Relaxed point defects in Ba2Si5N8 (Pmn21)

Each is one defect in a periodic cell, named by the atoms that it adds and removes. Nearby atoms may have rearranged, and its site needn't be the most stable one. Unless it was free, the lattice is the bulk crystal's, which may come from another functional.

One interstitial H atom (Ba16HN64Si40, charge -1), loosely relaxed in r2SCAN:
121
Lattice="0 6.9676 -9.3866 0 6.9676 9.3866 11.567 6.9676 0" pbc="T T T"
N 1.524 7.657 -7.794
Si 4.339 9.315 -7.691
N 2.897 9.939 -6.895
N 5.782 9.887 -6.833
N 8.703 12.706 -6.234
Ba 0.004 6.144 -5.92
Si 8.679 11.15 -5.653
Si 2.902 11.179 -5.665
Si 11.563 16.859 -5.051
Si 5.786 9.89 -5.046
Ba 2.89 8.007 -4.667
Ba 8.672 14.946 -4.674
N 1.462 10.847 -4.637
N 4.318 10.799 -4.6
N 7.254 10.828 -4.617
N 10.099 10.822 -4.618
N 5.803 8.35 -4.403
N 0.009 8.365 -4.377
N 1.38 6.3 -3.09
N 4.413 6.3 -3.104
N 4.414 13.264 -3.059
N 7.163 13.268 -3.084
N 10.195 13.27 -3.113
Si 1.45 4.621 -3.004
Si 0.006 7.327 -3.002
Si 5.788 7.326 -3.015
Si 1.451 11.591 -3.006
Si 4.335 11.582 -2.998
Si 7.236 11.588 -2.998
Si 10.119 11.591 -3.002
Si 5.786 14.294 -3.007
N -0.001 4.007 -2.207
N 2.893 4.038 -2.157
N 0.001 10.969 -2.209
N 5.789 10.972 -2.199
N 2.888 11.014 -2.142
N 8.679 11.019 -2.138
N 0.004 8.19 -1.53
N 5.787 8.191 -1.541
N 11.561 8.193 -1.531
N 5.796 15.156 -1.533
Ba 2.889 7.802 -1.201
Ba 8.677 7.804 -1.222
Ba 8.701 14.764 -1.219
Si 0.003 2.786 -0.96
Si 0.004 9.748 -0.96
Si 5.782 9.748 -0.958
Si 2.902 4.047 -0.37
Si 2.89 11.012 -0.356
Si 8.672 11.007 -0.352
Si 8.672 17.969 -0.36
Ba 5.77 5.953 0.023
Ba 0 12.918 0.009
Ba 5.775 12.915 0.012
N 1.436 3.106 0.056
N 4.359 3.092 0.069
Ba 0.012 5.909 0.052
N 1.425 10.078 0.078
N 4.359 10.086 0.073
N 7.209 10.066 0.077
N 10.139 10.074 0.078
N 7.211 17.035 0.078
N 10.142 17.045 0.073
N 3.003 5.59 0.24
N 8.671 5.567 0.289
N 2.885 12.549 0.297
N 8.649 12.54 0.301
N 1.516 7.634 1.623
N 4.233 7.627 1.574
N 7.302 7.622 1.61
N 10.042 7.618 1.575
N 4.269 14.601 1.613
N 7.28 14.597 1.617
N 10.017 14.608 1.6
Si 1.435 2.382 1.692
Si 2.85 6.534 1.695
Si 8.675 6.59 1.673
Si 1.442 9.305 1.697
Si 4.33 9.293 1.688
Si 7.219 9.302 1.695
Si 10.121 9.295 1.693
Si 2.886 13.585 1.68
Si 8.655 13.57 1.683
Si 7.22 16.278 1.698
Si 10.121 16.281 1.692
H 1.243 5.077 1.858
N 2.889 9.936 2.488
N 8.67 9.913 2.494
N 8.671 16.895 2.492
N 11.54 9.822 2.571
N 5.778 9.87 2.551
N 11.562 16.851 2.552
N 3.105 5.79 3.23
N 2.883 12.72 3.157
N 8.652 12.701 3.156
Ba 5.789 6.133 3.462
Ba 5.769 13.086 3.466
Ba 11.532 13.097 3.464
Si 8.668 11.142 3.734
Si 2.888 11.156 3.728
Si 0 9.893 4.338
Si 5.777 9.885 4.334
Ba 2.885 7.971 4.696
Ba 8.688 14.942 4.704
N 1.461 10.835 4.76
N 4.315 10.826 4.762
N 7.243 10.818 4.768
N 10.089 10.819 4.775
N 0.006 8.369 5.007
N 5.783 8.356 4.998
N 1.373 6.303 6.319
N 7.162 13.262 6.299
N 10.187 13.268 6.333
Si 4.332 11.589 6.381
Si 7.23 11.582 6.387
Si 10.113 11.587 6.391
Si 11.566 14.298 6.379
N 5.779 10.971 7.184
N 8.671 11.005 7.243
Ba 2.886 7.817 8.16
Si 5.786 9.746 8.429

One interstitial H atom (Ba16HN64Si40, atomic moments summing to 0.6 μB), loosely relaxed in r2SCAN:
121
Lattice="0 6.9676 -9.3866 0 6.9676 9.3866 11.567 6.9676 0" pbc="T T T"
N 1.518 7.628 -7.783
Si 4.344 9.307 -7.693
N 2.893 9.92 -6.894
N 5.782 9.885 -6.834
N 8.676 12.71 -6.231
Ba 11.559 13.093 -5.919
Si 8.675 11.151 -5.653
Si 2.897 11.135 -5.645
Si 11.563 16.858 -5.051
Si 5.784 9.888 -5.049
Ba 2.892 7.977 -4.668
Ba 8.673 14.947 -4.678
N 1.461 10.834 -4.625
N 4.318 10.816 -4.612
N 7.249 10.822 -4.618
N 10.097 10.824 -4.616
N 0.004 8.359 -4.393
N 5.788 8.352 -4.4
N 1.374 6.299 -3.083
N 4.408 6.297 -3.089
N 4.405 13.266 -3.086
N 7.158 13.267 -3.088
N 10.192 13.269 -3.09
Si 1.448 4.62 -2.999
Si 0 7.33 -3.01
Si 5.783 7.326 -3.013
Si 1.447 11.591 -3
Si 4.332 11.586 -2.997
Si 7.233 11.587 -3
Si 10.115 11.589 -2.999
Si 5.781 14.293 -3.014
N 5.783 10.974 -2.201
N 11.565 10.975 -2.201
N 11.565 17.94 -2.204
N 2.892 4.043 -2.147
N 2.887 11.014 -2.143
N 8.674 11.016 -2.141
N 5.781 8.191 -1.539
N 11.562 8.192 -1.526
N 5.783 15.155 -1.538
N 11.565 15.16 -1.535
Ba 2.892 7.818 -1.236
Ba 8.674 7.803 -1.221
Ba 8.673 14.771 -1.223
Si 0 2.785 -0.956
Si 5.782 9.749 -0.96
Si 11.565 16.718 -0.959
Si 2.897 4.034 -0.368
Si 2.889 11.008 -0.357
Si 8.671 11.01 -0.356
Si 8.673 17.976 -0.357
Ba 5.791 5.952 0.005
Ba 5.786 12.916 0.008
Ba 11.546 12.921 0.011
Ba 11.559 19.879 0.014
N 1.432 3.105 0.072
N 4.358 3.103 0.075
N 1.425 10.072 0.077
N 4.357 10.079 0.074
N 7.207 10.073 0.075
N 10.14 10.08 0.078
N 7.208 17.041 0.074
N 10.139 17.044 0.075
N 2.922 5.579 0.277
N 8.669 5.575 0.294
N 2.888 12.543 0.294
N 8.665 12.545 0.294
N 1.519 7.631 1.619
N 4.265 7.633 1.596
N 7.298 7.631 1.607
N 10.045 7.629 1.596
N 4.266 14.596 1.606
N 7.292 14.599 1.611
N 10.038 14.604 1.603
Si 1.438 2.342 1.693
Si 2.889 6.6 1.675
Si 8.672 6.601 1.678
Si 1.44 9.311 1.697
Si 4.341 9.312 1.691
Si 7.222 9.311 1.694
Si 10.122 9.308 1.693
Si 2.891 13.568 1.681
Si 8.666 13.572 1.679
Si 7.222 16.28 1.693
Si 10.122 16.283 1.694
H 1.511 5.008 1.891
N 2.891 9.926 2.492
N 8.672 9.923 2.492
N 8.671 16.894 2.492
N 5.782 9.883 2.552
N 11.56 9.86 2.557
N 11.565 16.85 2.554
N 2.955 5.742 3.169
N 2.89 12.709 3.158
N 8.668 12.71 3.156
Ba 5.795 6.131 3.473
Ba 5.78 13.09 3.472
Ba 11.515 13.121 3.491
Si 2.89 11.15 3.734
Si 8.671 11.15 3.732
Si 5.782 9.888 4.336
Si 11.564 16.863 4.339
Ba 2.882 7.986 4.712
Ba 8.67 14.95 4.711
N 1.464 10.826 4.768
N 4.316 10.821 4.767
N 7.247 10.822 4.768
N 10.097 10.824 4.769
N 5.779 8.353 4.989
N 11.566 15.335 5.005
N 1.37 6.304 6.307
N 7.158 13.267 6.301
N 10.19 13.269 6.306
Si 4.334 11.585 6.385
Si 7.233 11.587 6.386
Si 10.113 11.588 6.388
Si 11.563 14.301 6.384
N 5.783 10.971 7.184
N 8.673 11.011 7.245
Ba 2.889 7.807 8.155
Si 5.784 9.746 8.425
